Relaxed structures from a DFT study of interstitial H in amorphous In-Ga oxide (In:Ga = 1:2)

They can include metastable forms and reference structures, such as a clean host or a free molecule. Learned potentials proposed many of the starting structures, and made any amorphous part.

A periodic cell (Ga48HIn24O108, charge +1), relaxed in r2SCAN:
181
Lattice="13.0972 0 0 0 13.0972 0 0 0 13.0972" pbc="T T T"
O 1.025 3.408 0.028
O 10.666 9.346 0.032
O 0.787 6.167 0.217
O 3.159 9.021 0.34
Ga 10.336 11.164 0.275
O 8.434 10.832 0.397
Ga 13.081 1.958 0.534
O 0.753 10.592 0.615
O 11.248 12.778 0.598
In 4.615 0.247 0.781
Ga 2.729 3.542 0.901
O 3.518 5.454 1.02
Ga 8.47 6.043 0.967
O 5.798 11.587 0.989
O 6.367 1.539 1.152
O 6.747 5.662 1.154
O 12.784 8.248 1.287
O 3.291 1.785 1.389
O 0.751 0.594 1.458
Ga 11.135 4.189 1.484
O 11.605 2.428 1.62
O 9.053 7.788 1.603
O 9.364 4.616 1.808
In 10.073 1.016 1.88
Ga 7.209 10.843 1.888
Ga 0.075 6.571 2.002
In 12.881 11.868 2.01
In 1.754 9.178 2.07
In 10.967 8.748 2.266
O 10.956 10.864 2.253
O 3.369 12.36 2.326
O 6.78 9.112 2.366
Ga 2.232 0.724 2.517
O 12.572 4.866 2.49
O 1.73 7.078 2.685
Ga 6.767 2.038 2.841
O 2.412 3.96 2.786
Ga 2.999 5.737 2.804
O 8.542 1.623 3.216
O 3.542 9.483 3.15
O 8.205 11.809 3.218
Ga 8.185 8.254 3.275
O 6.696 3.769 3.414
Ga 8.355 4.625 3.429
O 11.711 7.157 3.383
O 0.617 10.297 3.395
O 10.838 0.123 3.622
Ga 3.897 11.211 3.649
O 8.276 6.406 3.744
O 4.439 6.356 3.806
In 5.178 8.409 3.756
Ga 10.041 11.455 3.836
O 9.613 9.371 3.949
O 0.383 12.823 3.891
O 5.896 0.822 3.974
O 5.647 11.016 4.075
O 2.617 1.203 4.239
Ga 13.058 4.415 4.214
O 0.322 2.625 4.36
Ga 6.845 12.299 4.429
Ga 12.345 1.068 4.625
Ga 2.235 3.061 4.613
O 9.479 3.918 4.643
In 5.323 4.737 4.829
O 7.029 8.201 4.829
Ga 1.023 11.371 4.837
Ga 4.324 1.266 4.889
Ga 9.17 2.093 4.894
O 4.126 3.091 4.901
O 1.612 4.889 5.003
Ga 11.239 6.816 5.11
O 2.872 11.544 5.198
O 10.933 2.08 5.429
O 11.889 5.111 5.465
Ga 7.931 6.69 5.652
O 10.619 11.351 5.658
O 7.06 5.094 5.869
O 4.835 8.87 5.854
O 9.658 7.189 5.991
O 2.02 7.997 6.032
O 11.956 8.24 6.082
O 7.325 12.633 6.138
Ga 10.812 3.786 6.223
In 10.029 9.34 6.193
O 8.029 2.102 6.341
O 12.801 0.427 6.385
O 0.553 10.618 6.447
O 4.612 0.309 6.46
Ga 6.544 9.104 6.509
O 8.089 10.116 6.547
In 2.381 5.988 6.592
Ga 0.466 8.799 6.59
O 4.292 5.21 6.699
O 2.238 2.447 6.795
Ga 6.454 1.038 6.915
Ga 3.432 8.844 6.948
Ga 3.374 12.084 6.948
Ga 11.334 12.484 6.966
O 5.807 2.755 7.124
Ga 7.56 3.786 7.134
O 9.402 4.394 7.29
O 7.146 7.491 7.308
Ga 1.071 1.19 7.444
O 10.308 0.727 7.74
Ga 7.49 11.495 7.689
O 11.888 3.318 7.835
In 3.918 3.136 7.888
O 3.352 10.426 7.91
O 1.931 12.718 7.874
O 6.122 10.257 8.138
In 5.501 6.255 8.235
O 3.565 7.466 8.215
O 1.555 5.128 8.3
O 11.787 5.93 8.334
O 10.125 9.097 8.303
O 6.725 0.118 8.528
O 0.678 8.76 8.497
O 11.885 11.602 8.495
O 6.98 4.785 8.63
In 0.778 11.037 8.62
Ga 11.469 1.754 8.785
Ga 12.944 4.574 8.755
Ga 10.02 5.239 8.764
O 0.173 1.407 9.091
In 8.259 8.201 9.084
O 8.726 11.671 9.097
In 8.746 0.702 9.247
In 11.646 7.789 9.243
O 4.449 4.729 9.372
Ga 4.81 10.591 9.421
O 8.042 2.658 9.486
O 4.143 12.408 9.528
O 5.11 2.124 9.735
O 9.665 6.812 9.667
O 6.454 7.412 9.762
In 2.285 8.111 9.809
In 10.491 10.669 9.787
O 2.512 3.018 9.876
H 8.776 3.228 9.864
Ga 6.351 3.577 9.881
Ga 2.667 4.857 9.88
Ga 5.705 0.215 10.242
O 10.463 1.344 10.271
O 10.052 4.267 10.3
O 0.119 3.986 10.533
O 4.139 9.189 10.525
O 11.93 9.394 10.518
O 1.55 11.201 10.549
Ga 0.815 2.153 10.705
O 2.045 6.25 10.813
O 8.71 9.49 10.77
Ga 2.816 12.511 10.844
O 5.911 11.263 10.912
O 7.486 0.376 11.07
Ga 3.786 2.232 11.18
O 11.995 6.614 11.215
Ga 5.513 7.941 11.163
In 7.928 11.396 11.34
O 2.24 1.063 11.352
Ga 10.339 5.659 11.46
O 1.368 8.642 11.634
O 10.11 11.922 11.564
O 6.654 3.709 11.718
O 4.922 0.844 11.899
O 12.553 1.451 11.943
O 4.568 6.598 11.884
Ga 10.797 0.679 11.966
Ga 0.006 4.992 12.136
In 12.448 8.419 12.3
Ga 1.896 10.321 12.312
O 3.824 3.595 12.409
O 9.011 6.544 12.38
O 3.32 11.608 12.425
In 7.402 1.917 12.482
O 6.443 8.85 12.464
In 8.609 8.636 12.71
In 2.678 6.978 12.777
In 4.896 10.244 12.759
O 11.375 4.758 12.872
In 5.373 4.981 12.937
O 9.365 1.449 13.04

A periodic cell (Ga48HIn24O108, charge +1), relaxed in HSE06:
181
Lattice="13.0972 0 0 0 13.0972 0 0 0 13.0972" pbc="T T T"
O 10.643 9.353 0.041
O 0.794 6.145 0.196
O 3.15 8.988 0.317
Ga 10.3 11.158 0.312
O 8.402 10.826 0.448
Ga 13.085 1.949 0.543
O 0.763 10.573 0.625
O 11.227 12.761 0.619
In 4.602 0.236 0.801
Ga 2.737 3.519 0.857
O 3.51 5.486 0.917
O 5.79 11.581 0.926
Ga 8.476 6.048 0.979
O 6.758 5.654 1.117
O 6.357 1.507 1.206
O 12.741 8.218 1.257
O 3.25 1.756 1.375
O 0.724 0.581 1.482
Ga 11.14 4.196 1.473
O 11.602 2.438 1.606
O 9.052 7.786 1.618
O 9.378 4.632 1.823
In 10.095 1.017 1.909
Ga 0.083 6.572 1.981
Ga 7.111 10.865 1.985
In 12.89 11.849 2.019
In 1.789 9.186 2.053
In 10.962 8.736 2.272
O 10.98 10.849 2.279
O 3.35 12.352 2.314
O 6.779 9.092 2.383
Ga 2.214 0.697 2.533
O 12.556 4.887 2.497
O 1.736 7.103 2.647
O 2.471 4.023 2.705
Ga 3.044 5.807 2.677
Ga 6.771 2.055 2.876
O 3.578 9.496 3.132
O 8.548 1.617 3.239
O 8.232 11.837 3.244
Ga 8.191 8.252 3.292
O 6.709 3.796 3.393
Ga 8.374 4.631 3.445
O 11.743 7.185 3.41
O 0.662 10.306 3.374
O 10.877 0.121 3.631
O 4.517 6.378 3.612
Ga 3.923 11.221 3.627
In 5.188 8.389 3.739
O 8.281 6.406 3.752
O 5.727 11.148 3.819
Ga 10.052 11.45 3.845
O 0.435 12.829 3.905
O 9.613 9.367 3.954
O 5.906 0.921 4.085
O 2.67 1.294 4.203
Ga 13.012 4.413 4.229
O 0.333 2.633 4.297
Ga 2.265 3.146 4.409
Ga 6.872 12.384 4.433
Ga 12.375 1.07 4.635
O 9.486 3.907 4.652
In 5.343 4.822 4.769
O 7.02 8.178 4.836
Ga 1.062 11.357 4.827
Ga 9.18 2.091 4.911
Ga 4.316 1.384 4.999
O 4.09 3.214 4.959
O 1.586 4.873 4.972
Ga 11.257 6.837 5.126
O 2.912 11.568 5.175
O 10.945 2.086 5.437
O 11.864 5.111 5.48
Ga 7.941 6.683 5.665
O 10.613 11.345 5.668
O 7.088 5.069 5.844
O 4.854 9.036 5.802
O 9.664 7.206 5.977
O 2.04 7.968 6.069
O 11.963 8.242 6.125
Ga 10.787 3.787 6.244
In 10.024 9.341 6.207
O 7.279 12.605 6.17
O 8.023 2.092 6.346
O 12.795 0.429 6.405
O 4.422 5.729 6.433
O 0.59 10.601 6.427
O 4.585 0.324 6.504
Ga 6.561 9.09 6.507
O 8.091 10.119 6.541
In 2.411 5.933 6.551
Ga 0.491 8.787 6.595
Ga 6.463 1.02 6.945
Ga 3.485 8.812 6.934
Ga 3.366 12.064 6.948
O 2.301 2.333 6.958
Ga 11.325 12.481 6.974
O 5.774 2.719 7.129
Ga 7.531 3.775 7.117
O 9.37 4.402 7.298
O 7.167 7.489 7.309
Ga 1.065 1.132 7.504
Ga 7.494 11.47 7.714
O 10.307 0.712 7.771
O 11.835 3.312 7.862
O 3.414 10.416 7.89
O 1.909 12.645 7.895
In 3.929 2.861 8.082
O 1.478 5.129 8.223
In 5.487 6.25 8.2
O 6.164 10.215 8.179
O 11.737 5.934 8.348
O 3.592 7.539 8.278
O 10.09 9.091 8.319
O 0.668 8.781 8.502
O 11.86 11.57 8.491
O 6.732 0.115 8.567
O 6.922 4.732 8.638
In 0.737 11.008 8.624
Ga 12.892 4.576 8.741
Ga 11.461 1.742 8.815
Ga 9.981 5.239 8.773
O 0.161 1.411 9.13
O 4.275 4.721 9.075
In 8.233 8.207 9.109
O 8.728 11.661 9.11
In 11.598 7.786 9.24
In 8.757 0.665 9.289
Ga 4.807 10.578 9.402
O 8.123 2.638 9.491
O 4.144 12.399 9.547
O 9.631 6.809 9.677
O 6.441 7.387 9.739
O 5.125 2.138 9.792
Ga 2.59 4.876 9.767
In 2.273 8.143 9.794
In 10.466 10.66 9.806
H 8.854 3.205 9.886
Ga 6.476 3.494 9.912
O 2.498 3.043 9.999
Ga 5.721 0.134 10.302
O 10.463 1.319 10.301
O 10.016 4.277 10.311
O 0.097 4.004 10.515
O 11.895 9.375 10.514
O 1.527 11.178 10.541
O 4.148 9.213 10.553
Ga 0.817 2.166 10.744
O 2.028 6.265 10.746
O 8.686 9.49 10.797
Ga 2.795 12.478 10.835
O 5.932 11.274 10.897
O 7.496 0.368 11.112
Ga 5.502 7.93 11.133
Ga 3.786 2.202 11.245
O 11.967 6.619 11.218
O 2.247 1.033 11.343
In 7.926 11.385 11.407
Ga 10.309 5.67 11.464
O 1.343 8.634 11.621
O 10.091 11.909 11.587
O 6.692 3.666 11.741
O 4.561 6.559 11.803
O 4.931 0.816 11.924
Ga 10.79 0.664 11.999
O 12.548 1.441 11.961
Ga 13.069 5.026 12.099
In 12.417 8.426 12.293
Ga 1.882 10.301 12.305
O 9.009 6.566 12.399
O 6.418 8.83 12.449
O 3.304 11.571 12.405
In 7.397 1.879 12.549
O 3.917 3.54 12.472
In 2.664 6.972 12.7
In 8.581 8.65 12.745
In 4.881 10.226 12.732
O 11.363 4.762 12.863
In 5.389 5.001 12.909
O 9.359 1.434 13.083
O 1.041 3.373 13.093

A periodic cell (Ga48HIn24O108, charge +1), relaxed in r2SCAN:
181
Lattice="13.0972 0 0 0 13.0972 0 0 0 13.0972" pbc="T T T"
O 10.553 9.406 0.099
O 0.69 6.073 0.159
O 3.083 8.992 0.326
Ga 10.205 11.2 0.354
O 0.569 10.472 0.506
O 8.316 10.879 0.491
Ga 13.079 1.884 0.559
O 11.17 12.751 0.667
In 4.527 0.212 0.862
Ga 2.744 3.397 0.852
O 3.504 5.483 0.875
Ga 8.454 6.057 0.893
O 5.731 11.568 0.991
O 6.723 5.744 1.087
O 6.291 1.5 1.291
O 12.663 8.171 1.302
O 0.71 0.487 1.455
O 3.197 1.678 1.511
Ga 11.146 4.16 1.503
O 11.59 2.408 1.617
O 9.023 7.755 1.667
O 9.395 4.684 1.772
In 10.025 1.029 1.898
Ga 0.076 6.529 1.948
In 12.814 11.818 2.002
In 1.783 9.164 2.065
Ga 7.023 10.861 2.092
In 10.918 8.691 2.363
O 10.917 10.804 2.365
O 3.253 12.252 2.362
O 12.552 4.864 2.486
O 6.783 9.056 2.452
Ga 2.121 0.597 2.648
O 2.408 3.999 2.649
Ga 3.058 5.751 2.648
O 1.74 7.062 2.581
Ga 6.752 2.101 2.917
O 3.571 9.453 3.167
O 8.505 1.54 3.269
O 8.254 11.82 3.292
O 6.788 3.861 3.398
Ga 8.188 8.182 3.358
O 0.646 10.306 3.356
Ga 8.477 4.647 3.468
O 11.728 7.127 3.485
O 10.958 0.134 3.575
O 4.527 6.285 3.604
In 5.15 8.286 3.744
Ga 3.937 11.179 3.668
O 5.759 11.191 3.782
O 8.576 6.396 3.95
Ga 10.068 11.558 3.877
O 0.504 12.838 3.887
O 5.884 0.967 4.131
O 9.611 9.214 4.105
Ga 13.022 4.447 4.247
O 2.64 1.288 4.283
O 0.314 2.651 4.28
Ga 2.257 3.151 4.364
Ga 6.883 12.452 4.431
O 9.655 3.815 4.534
Ga 12.417 1.068 4.632
Ga 1.093 11.353 4.826
Ga 9.178 2.055 4.913
O 4.072 3.253 4.914
In 5.424 4.784 4.866
O 6.974 8.023 4.859
O 1.616 4.893 4.951
Ga 4.297 1.421 5.054
Ga 11.207 6.785 5.179
O 2.931 11.536 5.217
O 10.939 1.947 5.481
O 11.886 5.082 5.545
O 10.604 11.43 5.683
Ga 7.919 6.602 5.77
O 4.847 9.103 5.779
O 7.181 4.951 5.954
O 2.044 7.946 6.047
O 11.904 8.246 6.133
Ga 10.861 3.651 6.25
In 10.049 9.432 6.243
O 7.265 12.591 6.17
O 8.022 2.044 6.308
O 12.874 0.43 6.401
O 4.54 5.919 6.403
O 9.69 6.946 6.362
O 0.571 10.574 6.403
O 4.566 0.339 6.539
Ga 0.484 8.754 6.541
Ga 6.547 9.058 6.478
O 8.067 10.1 6.545
In 2.505 5.89 6.58
Ga 3.489 8.79 6.928
Ga 6.457 1.038 6.952
O 2.291 2.388 7.032
O 5.754 2.756 7.042
Ga 3.374 12.071 7.002
Ga 11.353 12.58 6.98
O 9.485 4.277 7.325
O 7.167 7.512 7.348
Ga 7.574 3.642 7.368
Ga 1.063 1.186 7.593
Ga 7.45 11.483 7.719
O 10.365 0.77 7.832
O 11.95 3.267 7.809
O 3.422 10.387 7.896
O 1.908 12.664 7.933
Ga 9.897 5.89 7.99
In 3.986 2.792 8.138
O 1.405 5.211 8.204
O 11.743 6.098 8.301
In 5.545 6.201 8.294
O 3.552 7.532 8.299
O 10.111 9.193 8.334
O 6.241 10.098 8.287
O 6.63 0.016 8.519
O 0.607 8.762 8.476
O 11.869 11.604 8.464
In 0.736 11.02 8.599
Ga 12.818 4.64 8.664
O 7.221 4.998 8.728
Ga 11.48 1.803 8.917
O 4.132 4.755 8.914
O 7.876 2.604 8.998
In 8.081 8.475 9.113
O 8.721 11.729 9.081
In 8.704 0.779 9.216
O 0.171 1.431 9.245
In 11.723 7.984 9.202
Ga 4.81 10.521 9.445
O 9.512 6.923 9.459
O 4.115 12.286 9.563
Ga 2.52 4.908 9.735
O 4.81 1.853 9.761
O 6.416 7.445 9.807
In 2.239 8.137 9.803
In 10.457 10.789 9.813
Ga 5.64 0.201 10.226
O 2.389 3.162 10.224
Ga 7.869 4.015 10.19
O 10.358 1.485 10.341
O 12.959 4.084 10.455
O 11.917 9.543 10.543
O 1.522 11.11 10.527
O 4.083 9.194 10.602
O 9.605 4.388 10.709
O 1.8 6.226 10.758
O 8.664 9.569 10.843
Ga 2.748 12.455 10.813
Ga 0.81 2.26 10.906
O 7.461 0.428 11.006
O 5.904 11.221 10.955
Ga 9.997 6.092 11.076
O 11.777 6.788 11.205
Ga 5.418 7.902 11.191
Ga 3.769 2.166 11.264
O 2.244 0.995 11.371
In 7.896 11.491 11.384
O 1.295 8.594 11.626
O 10.044 11.98 11.609
O 4.435 6.475 11.684
O 6.885 3.735 11.757
Ga 12.964 5.354 11.802
Ga 10.685 0.725 12.002
O 5.044 0.82 12.022
O 12.453 1.445 11.986
H 10.819 4.068 12.185
O 8.882 6.759 12.342
Ga 1.87 10.277 12.302
In 12.381 8.702 12.384
O 3.242 11.591 12.44
In 7.175 1.823 12.543
O 4.055 3.398 12.595
O 6.299 8.763 12.555
In 2.59 6.933 12.711
In 4.857 10.271 12.725
O 11.394 4.594 12.791
In 5.402 4.983 12.846
In 8.437 8.768 12.847
O 1.136 3.154 12.989
O 9.242 1.426 13.09

A periodic cell (Ga48HIn24O108, charge +1), relaxed in HSE06:
181
Lattice="13.0972 0 0 0 13.0972 0 0 0 13.0972" pbc="T T T"
O 9.242 1.411 0.003
O 0.712 6.046 0.131
O 10.545 9.434 0.094
O 3.083 8.969 0.306
Ga 10.191 11.213 0.334
O 0.575 10.427 0.509
O 8.309 10.891 0.481
Ga 13.069 1.849 0.566
O 11.16 12.737 0.685
In 4.55 0.22 0.882
Ga 2.738 3.365 0.852
O 3.522 5.516 0.855
Ga 8.46 6.077 0.895
O 5.722 11.561 0.997
O 6.741 5.712 1.063
O 6.301 1.5 1.296
O 12.579 8.104 1.255
O 0.696 0.458 1.474
O 3.187 1.654 1.512
Ga 11.144 4.16 1.503
O 11.582 2.409 1.606
O 9.018 7.774 1.669
O 9.403 4.705 1.774
In 10.032 1.027 1.904
Ga 0.09 6.518 1.91
In 12.827 11.779 1.994
In 1.84 9.159 2.056
Ga 7.016 10.865 2.103
In 10.911 8.684 2.372
O 10.949 10.791 2.405
O 3.269 12.251 2.365
O 12.539 4.88 2.489
O 6.785 9.063 2.473
O 2.433 4.018 2.626
Ga 3.08 5.772 2.614
O 1.741 7.069 2.55
Ga 2.12 0.575 2.651
Ga 6.758 2.102 2.924
O 3.609 9.447 3.157
O 8.515 1.554 3.264
O 0.703 10.305 3.325
O 8.261 11.819 3.302
O 6.784 3.858 3.402
Ga 8.191 8.187 3.367
Ga 8.468 4.646 3.457
O 11.74 7.15 3.505
O 10.94 0.156 3.596
O 4.529 6.292 3.605
Ga 3.951 11.175 3.663
In 5.167 8.279 3.759
O 5.768 11.212 3.775
O 8.525 6.392 3.936
Ga 10.082 11.573 3.883
O 0.491 12.822 3.901
O 5.891 0.974 4.138
O 9.614 9.197 4.119
Ga 13.016 4.443 4.244
O 2.647 1.3 4.267
O 0.317 2.651 4.253
Ga 2.267 3.159 4.323
Ga 6.89 12.461 4.436
O 9.638 3.828 4.538
Ga 12.421 1.073 4.641
Ga 1.104 11.337 4.814
Ga 9.182 2.068 4.91
O 4.072 3.255 4.903
In 5.414 4.787 4.865
O 1.611 4.877 4.944
O 6.981 8.035 4.871
Ga 4.296 1.428 5.062
Ga 11.227 6.8 5.187
O 2.937 11.526 5.203
O 10.943 1.975 5.48
O 11.882 5.083 5.539
O 10.606 11.428 5.691
Ga 7.912 6.598 5.765
O 4.858 9.088 5.785
O 7.155 4.959 5.961
O 2.041 7.931 6.077
O 11.905 8.251 6.16
In 10.047 9.438 6.245
O 7.266 12.584 6.176
O 8.021 2.047 6.301
Ga 10.849 3.666 6.257
O 9.69 6.947 6.339
O 12.865 0.452 6.418
O 4.519 5.907 6.405
O 0.584 10.567 6.392
O 4.571 0.32 6.521
Ga 6.555 9.055 6.491
In 2.493 5.873 6.568
Ga 0.487 8.755 6.556
O 8.075 10.095 6.572
Ga 3.5 8.781 6.931
Ga 6.466 1.029 6.953
O 5.752 2.733 7.044
Ga 3.373 12.062 6.984
Ga 11.358 12.579 6.986
O 2.322 2.362 7.079
O 9.473 4.307 7.32
Ga 7.566 3.642 7.366
O 7.172 7.507 7.351
Ga 1.076 1.177 7.611
Ga 7.452 11.485 7.729
O 10.372 0.761 7.846
O 11.918 3.291 7.832
O 3.442 10.389 7.882
O 1.904 12.644 7.916
Ga 9.91 5.917 7.964
In 4.011 2.79 8.156
O 1.4 5.197 8.189
O 11.745 6.119 8.311
In 5.531 6.199 8.294
O 3.572 7.547 8.309
O 10.112 9.185 8.335
O 6.244 10.108 8.289
O 6.636 0.02 8.526
O 0.612 8.778 8.486
O 11.872 11.59 8.461
In 0.735 11.024 8.598
Ga 12.812 4.651 8.67
O 7.171 4.969 8.737
Ga 11.48 1.808 8.918
O 4.119 4.75 8.899
O 7.9 2.607 8.989
In 8.078 8.469 9.113
O 8.726 11.742 9.087
In 8.707 0.784 9.225
O 0.172 1.455 9.249
In 11.729 7.998 9.2
O 9.491 6.913 9.441
Ga 4.812 10.526 9.441
O 4.113 12.282 9.581
Ga 2.512 4.904 9.723
O 4.804 1.85 9.781
O 6.408 7.457 9.791
In 2.253 8.149 9.795
In 10.45 10.789 9.805
Ga 5.636 0.199 10.237
Ga 7.851 4.006 10.191
O 10.357 1.491 10.34
O 2.387 3.18 10.273
O 12.97 4.109 10.459
O 11.888 9.537 10.546
O 1.514 11.112 10.52
O 4.092 9.199 10.599
O 1.849 6.259 10.722
O 9.563 4.407 10.766
O 8.653 9.578 10.831
Ga 2.748 12.444 10.826
Ga 0.817 2.261 10.924
O 7.458 0.431 11.013
O 5.911 11.229 10.953
Ga 9.967 6.117 11.065
O 11.753 6.792 11.2
Ga 5.427 7.907 11.187
Ga 3.768 2.162 11.283
O 2.247 0.989 11.362
In 7.897 11.496 11.367
O 1.28 8.592 11.607
O 10.042 11.989 11.599
O 4.467 6.473 11.685
O 6.866 3.704 11.752
Ga 12.911 5.36 11.81
Ga 10.675 0.731 11.999
O 5.036 0.808 12.037
O 12.448 1.428 11.99
H 10.758 4.115 12.183
Ga 1.869 10.251 12.292
O 8.887 6.795 12.351
In 12.369 8.715 12.379
O 3.232 11.557 12.433
O 6.304 8.781 12.543
In 7.182 1.817 12.552
O 4.06 3.388 12.623
In 2.601 6.921 12.675
In 4.867 10.283 12.711
O 11.373 4.59 12.791
In 5.403 4.978 12.843
In 8.44 8.791 12.844
O 1.133 3.109 13.006

A periodic cell (Ga48HIn24O108, charge -1), relaxed in r2SCAN:
181
Lattice="13.0972 0 0 0 13.0972 0 0 0 13.0972" pbc="T T T"
O 9.145 1.31 0.031
O 0.923 5.99 0.239
O 3.07 9.094 0.322
Ga 10.186 11.12 0.272
O 0.495 10.52 0.431
O 8.298 10.792 0.426
Ga 13.018 1.751 0.51
O 11.137 12.72 0.526
Ga 2.658 3.236 0.842
In 4.513 0.189 0.942
O 3.761 5.948 0.899
Ga 8.443 5.98 1.017
O 5.724 11.545 0.999
O 6.715 5.671 1.202
O 12.764 8.143 1.187
O 6.242 1.502 1.365
O 11.506 2.389 1.433
Ga 11.155 4.171 1.354
O 0.705 0.439 1.471
O 3.133 1.618 1.585
O 9.021 7.704 1.649
O 9.405 4.576 1.829
In 9.993 0.973 1.901
Ga 0.103 6.509 1.956
Ga 7.06 10.826 2.049
In 12.722 11.822 1.988
In 1.763 9.14 2.059
O 10.843 10.711 2.146
In 10.933 8.639 2.176
O 12.537 4.829 2.434
O 6.818 9.026 2.428
O 3.256 12.227 2.408
O 2.413 4.123 2.461
Ga 3.117 5.869 2.576
O 1.713 7.078 2.701
Ga 2.071 0.519 2.77
Ga 6.731 2.058 3.009
O 3.573 9.424 3.154
O 8.236 11.824 3.233
O 11.192 12.962 3.22
O 8.515 1.514 3.314
O 11.747 7.155 3.333
O 0.566 10.274 3.304
Ga 8.235 8.15 3.359
O 6.896 3.808 3.492
Ga 8.604 4.511 3.555
O 4.511 6.324 3.682
In 5.204 8.301 3.718
Ga 3.95 11.142 3.7
O 5.771 11.126 3.817
Ga 10.047 11.377 3.777
O 8.582 6.288 3.913
O 0.607 12.797 3.915
O 0.173 2.541 4.016
O 9.63 9.3 3.963
Ga 2.326 3.171 4.111
O 5.864 0.951 4.216
Ga 12.923 4.33 4.194
O 2.642 1.345 4.349
Ga 6.856 12.436 4.433
Ga 12.392 0.96 4.545
O 4.132 3.314 4.55
O 9.785 3.586 4.632
In 5.474 4.805 4.832
O 7.033 7.994 4.84
Ga 1.064 11.251 4.804
O 1.544 4.708 4.904
Ga 9.135 1.863 5.045
Ga 11.236 6.942 5.061
O 2.886 11.388 5.209
Ga 4.27 1.578 5.315
O 10.649 0.967 5.358
O 11.904 5.266 5.415
O 10.632 11.365 5.577
Ga 8.048 6.604 5.792
O 4.884 9.015 5.771
O 7.184 4.991 5.994
O 12 8.336 6.011
O 9.723 7.283 6.078
O 2.073 7.854 6.085
O 7.418 12.671 6.136
H 11.944 2.831 6.219
Ga 10.866 3.91 6.212
In 10.061 9.424 6.21
O 4.602 0.053 6.431
O 12.888 0.511 6.377
O 7.911 2.17 6.361
O 4.49 5.751 6.441
O 0.612 10.547 6.419
In 2.458 5.769 6.459
Ga 6.59 9.052 6.482
O 8.071 10.138 6.479
Ga 0.538 8.729 6.57
O 5.354 2.505 6.756
Ga 11.187 12.805 6.791
Ga 6.414 0.999 6.912
Ga 3.531 8.727 6.92
O 2.436 2.239 7.025
Ga 3.311 11.977 6.979
O 9.499 4.624 7.225
O 7.215 7.503 7.339
Ga 7.768 3.787 7.372
Ga 1.085 1.147 7.554
Ga 7.45 11.489 7.666
O 10.344 0.92 7.932
O 3.374 10.311 7.911
O 1.874 12.612 7.962
O 1.579 5.013 8.196
O 6.154 10.196 8.152
In 3.951 2.806 8.284
In 5.548 6.237 8.256
O 3.662 7.528 8.324
O 10.108 9.14 8.321
O 11.749 11.716 8.304
O 11.935 6.064 8.402
O 6.635 0.053 8.502
O 11.514 3.61 8.536
O 0.62 8.769 8.478
In 0.573 11.037 8.595
O 7.194 5.015 8.746
Ga 10.252 5.142 8.822
Ga 13.017 4.648 8.863
O 7.891 2.669 8.959
O 4.318 4.726 9.043
Ga 11.448 1.848 9.1
In 8.299 8.17 9.119
O 8.682 11.734 9.06
In 8.659 0.799 9.232
O 0.202 1.633 9.179
In 11.689 7.921 9.241
Ga 4.799 10.544 9.379
O 4.111 12.317 9.542
O 9.797 6.827 9.689
In 2.28 8.236 9.739
In 10.446 10.793 9.691
O 4.917 1.887 9.842
Ga 2.699 4.987 9.799
O 6.474 7.458 9.768
Ga 5.647 0.177 10.244
O 2.511 3.208 10.243
Ga 7.737 4.02 10.217
O 11.975 9.624 10.428
O 10.26 1.469 10.451
O 9.572 4.452 10.47
O 1.469 11.17 10.502
O 4.117 9.227 10.585
O 0.069 4.145 10.653
O 1.908 6.343 10.671
O 8.63 9.472 10.793
Ga 2.72 12.485 10.754
O 5.891 11.245 10.917
O 7.434 0.408 11.012
Ga 0.865 2.321 10.954
Ga 5.448 7.915 11.123
O 2.288 1.037 11.347
Ga 3.834 2.198 11.329
O 11.934 6.86 11.277
In 7.901 11.416 11.295
Ga 10.204 5.931 11.466
O 10.006 11.893 11.535
O 4.489 6.447 11.554
O 1.356 8.663 11.586
O 6.878 3.718 11.814
O 12.473 1.351 11.898
Ga 10.649 0.65 12.033
Ga 12.972 5.384 11.995
O 5.046 0.846 12.103
In 12.436 8.792 12.299
Ga 1.856 10.355 12.299
O 8.785 6.592 12.393
O 3.244 11.641 12.395
O 6.269 8.747 12.537
In 7.134 1.768 12.602
In 2.654 7.043 12.626
O 3.995 3.484 12.679
In 4.848 10.289 12.691
O 11.296 4.972 12.823
In 8.414 8.665 12.779
In 5.397 5.072 12.898
O 1.086 3.046 12.972
O 10.533 9.303 13.062
